Relaxed surfaces of ZrOS (P4/nmm)

Miller indices refer to the conventional cell with roughly a = 3.6 Å, c = 6.4 Å. A slab's termination, or an adsorbate's site, needn't be the most stable one. Unless it was free, the lattice is the bulk crystal's, which may come from another functional.

A (100) slab (8 O, 8 S and 8 Zr atoms), relaxed in r2SCAN:
24
Lattice="3.6006 0 0 0 6.3769 0 0 0 27.602" pbc="T T F"
O 0.9 1.075 6.824
S 2.7 4.148 7.524
Zr 2.7 1.51 7.605
O 2.7 0.042 9.144
Zr 0.9 5.004 9.29
S 0.9 2.38 9.465
Zr 2.7 1.228 11.104
S 2.7 4.017 11.125
O 0.9 6.347 11.054
S 0.9 2.356 12.912
Zr 0.9 5.124 12.896
O 2.7 6.375 12.897
O 0.9 0.002 14.705
Zr 2.7 1.252 14.706
S 2.7 4.02 14.69
O 2.7 0.03 16.548
S 0.9 2.36 16.477
Zr 0.9 5.149 16.498
S 2.7 3.997 18.137
Zr 2.7 1.372 18.312
O 0.9 6.335 18.458
Zr 0.9 4.867 19.997
S 0.9 2.229 20.078
O 2.7 5.302 20.778

A (201) slab (12 O, 12 S and 12 Zr atoms), relaxed in r2SCAN:
36
Lattice="3.6006 0 0 0 13.2523 0 0 0 25.3954" pbc="T T F"
O 2.7 0.877 6.978
Zr 0.9 0.993 7.86
S 2.7 9.028 8.083
S 0.9 3.504 8.438
O 0.9 12.08 8.421
O 2.7 6.347 8.932
Zr 2.7 11.37 9.219
Zr 0.9 7.536 9.41
S 2.7 0.88 9.889
Zr 2.7 4.65 10.025
O 0.9 5.625 10.581
S 0.9 9.909 10.575
O 2.7 11.952 11.309
S 2.7 7.797 11.546
S 0.9 2.61 11.832
Zr 0.9 13.24 11.773
O 2.7 4.939 12.264
Zr 0.9 6.146 12.723
Zr 2.7 10.309 12.672
O 0.9 11.516 13.132
S 2.7 0.593 13.563
Zr 2.7 3.215 13.623
S 0.9 8.657 13.849
O 0.9 4.503 14.087
S 2.7 6.546 14.821
O 2.7 10.829 14.814
Zr 0.9 11.805 15.37
S 0.9 2.322 15.506
Zr 2.7 8.918 15.986
Zr 0.9 5.084 16.176
O 0.9 10.108 16.463
O 2.7 4.375 16.974
S 2.7 12.95 16.957
S 0.9 7.426 17.312
Zr 2.7 2.209 17.535
O 0.9 2.326 18.417

A (111) slab (10 O, 10 S and 10 Zr atoms), relaxed in r2SCAN:
30
Lattice="5.092 0 0 2.546 6.8663 0 0 0 25.8964" pbc="T T F"
S 2.546 1.762 7.651
Zr 5.092 0.781 7.935
O 3.755 6.003 8.236
O 6.429 6.003 8.236
S 5.092 3.314 8.517
Zr 2.546 4.373 8.94
Zr 5.092 6.544 9.764
S 5.092 0.821 10.392
O 3.807 5.001 10.586
O 6.377 5.001 10.586
S 2.546 2.314 10.842
Zr 5.092 3.353 11.285
Zr 2.546 5.666 12.27
S 5.092 6.698 12.636
O 3.818 4.034 12.948
O 6.366 4.034 12.948
S 5.092 1.37 13.26
Zr 2.546 2.402 13.626
Zr 5.092 4.715 14.611
S 2.546 5.755 15.054
O 1.285 3.068 15.31
O 3.807 3.068 15.31
S 2.546 0.381 15.504
Zr 5.092 1.525 16.133
Zr 2.546 3.696 16.956
S 5.092 4.754 17.38
O 1.337 2.065 17.661
O 3.755 2.065 17.661
Zr 2.546 0.422 17.962
S 2.546 6.306 18.246

A (212) slab (16 O, 16 S and 16 Zr atoms), relaxed in r2SCAN:
48
Lattice="7.3232 0 0 -1.7703 7.8541 0 0 0 26.5199" pbc="T T F"
S -1.069 6.813 7.463
O 3.337 6.864 7.901
Zr 6.315 0.798 8.129
O 4.325 1.295 8.575
S 6.298 3.461 8.723
Zr 1.452 7.436 8.828
S 1.323 1.553 9.003
Zr 4.455 5.54 9.169
O 3.332 3.773 9.295
O 2.369 5.928 9.994
Zr 1.404 3.984 10.215
Zr 4.372 2.33 10.446
S -0.473 6.039 10.393
S 6.307 0.107 10.49
O 3.372 0.374 10.762
O 2.464 2.63 11.466
Zr 1.362 0.715 11.617
S -0.508 2.778 11.802
S 4.51 4.757 11.815
Zr 2.644 6.778 12.062
O 1.578 4.883 12.195
O 0.684 7.164 12.904
Zr -0.421 5.271 13.035
S 4.512 1.431 13.232
S 5.065 7.33 13.288
Zr 2.676 3.49 13.485
O 1.571 1.597 13.616
O 0.677 3.878 14.325
Zr -0.39 1.983 14.458
S 5.067 4.005 14.705
S 2.762 5.983 14.718
Zr 2.663 0.192 14.903
O -0.21 6.131 15.054
O 0.653 0.533 15.758
S 5.04 0.8 16.03
S 2.727 2.722 16.127
Zr 5.205 6.431 16.074
Zr 0.85 4.777 16.305
O -0.114 2.833 16.526
O -1.078 4.989 17.225
Zr 5.122 3.221 17.351
S 0.931 7.208 17.517
Zr 0.802 1.325 17.692
S 3.28 5.3 17.797
O 5.252 7.466 17.945
Zr 5.033 0.109 18.391
O 6.24 1.897 18.619
S 3.324 1.948 19.056

A (311) slab (20 O, 20 S and 20 Zr atoms), relaxed in r2SCAN:
60
Lattice="7.3232 0 0 -2.0123 10.0715 0 0 0 26.4973" pbc="T T F"
S -1.403 7.914 7.276
O 2.519 7.073 7.358
O 0.302 4.653 7.902
Zr 0.718 6.598 8.065
S 4.161 4.667 8.553
Zr 0.584 0.003 8.742
Zr 3.729 7.319 8.837
O 3.967 9.414 8.766
S 1.007 9.139 8.962
Zr 6.483 3.759 9.227
O 6.566 1.668 9.271
S 2.363 1.934 9.65
O 2.036 6.367 9.78
Zr 4.882 0.51 10.195
S -0.872 6.296 10.16
Zr 2.538 4.473 10.715
O 0.452 3.652 10.906
O 3.037 8.581 10.958
S -1.294 9.158 11.008
S 4.8 3.19 11.24
Zr 1.106 7.737 11.344
Zr 0.752 1.62 11.857
O 6.012 0.708 12.042
S 4.201 6.079 12.021
O 1.331 5.722 12.131
S 3.088 0.331 12.296
Zr -0.665 4.878 12.474
Zr 4.12 8.712 12.859
S 2.522 3.168 13.126
O -0.4 2.817 13.229
O 2.17 7.834 13.269
S -0.752 7.483 13.371
Zr 4.973 1.939 13.638
Zr 2.436 5.773 14.023
S 0.695 0.249 14.201
O 0.439 4.929 14.366
S 4.893 4.573 14.476
O 3.081 9.943 14.456
Zr 1.018 9.032 14.64
Zr 0.664 2.914 15.154
S 4.293 7.461 15.257
S 3.064 1.494 15.49
O 6.056 2.07 15.54
O 1.319 7 15.591
Zr -0.768 6.179 15.783
Zr 6.224 0.07 16.302
S 2.642 4.355 16.337
O -0.266 4.284 16.718
S -0.593 8.718 16.847
O 2.527 8.983 17.226
Zr 2.61 6.892 17.271
S 0.763 1.512 17.535
O 5.127 1.237 17.731
Zr 5.365 3.332 17.66
Zr 3.198 0.577 17.756
S 4.932 5.985 17.944
Zr 1.053 4.053 18.432
O 1.468 5.998 18.595
O 6.575 3.578 19.139
S 3.174 2.738 19.222
